Relaxed surfaces of Ba2As7Br (P21/m)

Miller indices refer to the conventional cell with roughly a = 6.6 Å, b = 7.2 Å, c = 12.4 Å, beta = 95.7°. A slab's termination, or an adsorbate's site, needn't be the most stable one. Unless it was free, the lattice is the bulk crystal's, which may come from another functional.

A (001) slab (14 As, 4 Ba and 2 Br atoms), relaxed in r2SCAN:
20
Lattice="6.7109 0 0 0 7.1751 0 0 0 27.0158" pbc="T T F"
As 3.354 1.794 7.831
As 5.648 1.794 8.455
Ba 6.072 5.381 9.412
As 2.199 0.5 9.605
As 2.199 3.088 9.605
As 5.399 1.794 10.853
As 3.869 3.62 11.194
As 3.869 7.142 11.194
Br 0.507 5.381 12.429
Ba 1.488 1.794 12.883
Ba 4.341 5.381 14.133
Br 5.323 1.794 14.587
As 1.961 0.033 15.821
As 1.961 3.555 15.821
As 0.431 5.381 16.163
As 3.631 4.087 17.411
As 3.631 6.675 17.411
Ba 6.469 1.794 17.604
As 0.181 5.381 18.56
As 2.476 5.381 19.184

A (102) slab (42 As, 12 Ba and 6 Br atoms), relaxed in r2SCAN:
60
Lattice="7.1751 0 0 0 18.8688 0 0 0 28.2312" pbc="T T F"
As 5.381 10.58 7.786
As 1.794 16.584 7.894
As 0.505 18.624 8.425
As 3.083 18.624 8.425
As 0.012 9.118 8.466
As 3.575 9.118 8.466
Ba 5.381 6.227 9.03
Ba 1.794 11.853 9.221
Br 5.381 3.055 9.35
As 5.381 12.247 9.544
Br 1.794 5.648 9.78
As 1.794 15.292 9.901
Ba 1.794 2.397 10.398
As 3.63 18.396 10.731
As 7.132 18.396 10.731
As 4.033 8.884 10.772
As 6.729 8.884 10.772
Ba 5.381 15.527 10.814
As 5.381 10.827 11.46
As 1.794 17.075 11.538
As 5.381 5.374 12.221
As 1.794 11.619 12.472
As 0.059 4.03 12.94
As 3.528 4.03 12.94
Ba 1.794 6.956 12.982
As 0.493 13.642 13.011
As 3.094 13.642 13.011
Ba 5.381 1.063 13.243
As 5.381 7.158 13.846
Br 5.381 16.671 13.915
Br 1.794 0.719 14.316
As 1.794 10.231 14.385
Ba 1.794 16.327 14.988
As 4.081 3.748 15.22
As 6.682 3.748 15.22
Ba 5.381 10.434 15.249
As 3.647 13.36 15.291
As 7.116 13.36 15.291
As 5.381 5.771 15.759
As 1.794 12.016 16.01
As 5.381 0.315 16.694
As 1.794 6.562 16.771
Ba 1.794 1.863 17.417
As 0.446 8.506 17.46
As 3.142 8.506 17.46
As 0.043 17.862 17.5
As 3.545 17.862 17.5
Ba 5.381 14.993 17.833
As 5.381 2.097 18.331
Br 5.381 11.742 18.451
As 1.794 5.143 18.687
Br 1.794 14.335 18.881
Ba 5.381 5.537 19.01
Ba 1.794 11.163 19.201
As 3.6 8.272 19.765
As 7.163 8.272 19.765
As 4.092 17.635 19.806
As 6.67 17.635 19.806
As 5.381 0.805 20.337
As 1.794 6.81 20.445

A (111) slab (42 As, 12 Ba and 6 Br atoms), relaxed in r2SCAN:
60
Lattice="9.8243 0 0 -4.6383 13.4983 0 0 0 28.6258" pbc="T T F"
As 1.147 6.263 7.782
As -0.442 12.898 7.924
As 3.538 6.455 8.002
As -0.307 10.543 8.705
Br 7.586 4.207 8.816
As 3.886 8.589 9.089
As 2.485 0.411 9.246
Ba 5.018 11.711 9.36
As 1.34 12.148 9.593
Ba 0.803 3.53 9.877
As 0.477 7.001 9.893
Ba 5.379 2.145 10.009
As 3.841 5.098 9.987
As -1.889 10.354 10.493
Ba 6.659 6.912 10.596
As 2.253 8.433 10.8
Br 8.874 0.899 11.046
As -1.856 12.633 11.307
As 2.362 6.082 11.56
As 0.506 12.801 11.734
As 6.447 4.121 12.442
As 4.711 10.77 12.535
As -0.997 4.369 12.674
Br 3.015 2.481 13.073
As 4.916 8.461 13.329
As -0.848 6.626 13.503
Ba 0.415 9.865 13.488
As 3.165 11.844 13.956
Ba 1.012 0.094 14.147
As -3.177 10.055 14.078
Ba 6.142 1.324 14.479
As 5.693 4.862 14.548
As -0.649 3.073 14.67
Ba 2.101 5.052 15.138
As 3.364 8.291 15.123
As 7.424 6.456 15.297
Br -0.499 12.436 15.553
As 3.513 10.548 15.951
As 7.63 4.148 16.091
As 5.893 10.796 16.184
As 2.01 2.116 16.892
As 0.154 8.835 17.066
As 4.372 2.284 17.319
Br 8.105 0.52 17.58
As 0.263 6.484 17.826
Ba 5.681 8.005 18.03
As 4.405 4.563 18.132
As -1.325 9.819 18.638
Ba -2.863 12.772 18.617
As 2.039 7.916 18.733
Ba 1.713 11.387 18.749
As 1.176 2.769 19.033
Ba 7.323 3.206 19.266
As 4.669 1.008 19.38
As -1.37 6.328 19.537
Br 4.754 10.71 19.81
As 2.823 4.374 19.921
As -1.022 8.462 20.624
As 2.958 2.019 20.702
As 1.369 8.654 20.844

A (010) slab (28 As, 8 Ba and 4 Br atoms), relaxed in r2SCAN:
40
Lattice="6.7109 0 0 0.8811 12.3069 0 0 0 30.253" pbc="T T F"
As 3.166 3.803 7.799
As 4.745 2.245 8.544
As 1.52 3.517 9.532
As 1.243 1.118 9.78
As 3.527 0.548 9.854
Ba 5.354 5.417 9.958
Br 1.237 7.507 9.986
Ba 6.993 10.656 10.218
As 4.622 2.345 11.164
As 4.702 8.547 11.402
As 2.834 3.875 11.528
As 3.036 10.074 12.105
Ba 0.726 1.968 13.272
Ba 2.339 6.758 13.257
As 6.219 8.797 13.288
Br 6.2 5.087 13.36
As 4.16 11.791 13.432
As 6.47 11.203 13.499
As 3.031 9.978 14.674
As 2.861 3.914 15.13
As 4.731 8.393 15.123
As 4.561 2.329 15.579
As 3.432 0.516 16.821
As 1.122 1.104 16.754
Br 1.392 7.22 16.893
As 1.373 3.51 16.965
Ba 5.253 5.549 16.996
Ba 6.866 10.339 16.98
As 4.556 2.233 18.147
As 4.758 8.432 18.725
As 2.89 3.76 18.851
As 2.97 9.962 19.089
Ba 0.599 1.651 20.035
Br 6.355 4.8 20.267
Ba 2.238 6.89 20.295
As 4.065 11.759 20.399
As 6.349 11.189 20.473
As 6.072 8.79 20.721
As 2.847 10.062 21.709
As 4.426 8.504 22.454
